Relaxed structures: Im-3m Na(100) on Pm-3m Ti3AlN(100)

1 cell of Na(100) on 1 of Ti3AlN(100), with [010] along [010]; the film is strained by −1.8% and −1.8% in the plane and +3.0% along its normal. The learned potential PET-MAD placed the film on the substrate, for up to three pairs of terminations. DFT then relaxed up to 6 Å on each side of the interface, with the rest of the substrate held and the rest of the film rigid, and the same atoms of each slab alone.

The interface (Al3N3Na6Ti9), relaxed in r2SCAN+rVV10:
21
Lattice="4.1096 0 0 0 4.1096 0 0 0 38.4" pbc="T T F"
N 2.054 2.054 7.416
Ti 4.106 2.057 7.749
Ti 2.051 0 7.752
Al 4.108 0.002 9.608
Ti 2.052 2.058 9.616
Ti 2.054 0.001 11.665
N 2.051 2.055 11.667
Ti 4.105 2.052 11.664
Al 4.107 0 13.709
Ti 2.052 2.054 13.718
Ti 2.053 0 15.693
Ti 4.107 2.055 15.695
N 2.052 2.055 15.776
Al 4.108 0.002 17.734
Ti 2.053 2.055 17.755
Na 4.109 2.076 20.34
Na 2.055 0.025 22.292
Na 0.002 2.086 24.537
Na 2.058 0.035 26.837
Na 0.003 2.09 28.962
Na 2.063 0.038 31.181

The strained slab of Im-3m Na(100) alone (Na6), relaxed in r2SCAN+rVV10:
6
Lattice="4.1096 0 0 0 4.1096 0 0 0 24" pbc="T T F"
Na 0.009 2.094 6.534
Na 2.063 0.039 8.696
Na 0.008 2.093 10.882
Na 2.063 0.039 13.069
Na 0.008 2.094 15.194
Na 2.068 0.042 17.413

The interface (Al3N3Na6Ti9), relaxed in r2SCAN+rVV10:
21
Lattice="4.1096 0 0 0 4.1096 0 0 0 38.4" pbc="T T F"
Al 0.002 0.002 7.727
Ti 2.052 2.057 7.662
Ti 2.056 0 9.683
N 2.056 2.055 9.669
Ti 4.109 2.054 9.68
Al 0.002 0.001 11.74
Ti 2.057 2.056 11.72
Ti 2.057 0.002 13.75
Ti 0.002 2.057 13.751
N 2.057 2.056 13.776
Al 0.002 0.002 15.827
Ti 2.056 2.057 15.811
Ti 2.056 0.002 17.675
Ti 0.001 2.057 17.675
N 2.056 2.057 18.009
Na 2.053 2.059 20.393
Na 4.106 0.006 22.517
Na 2.048 2.063 24.847
Na 4.101 0.009 27.153
Na 2.047 2.064 29.278
Na 4.106 0.011 31.497
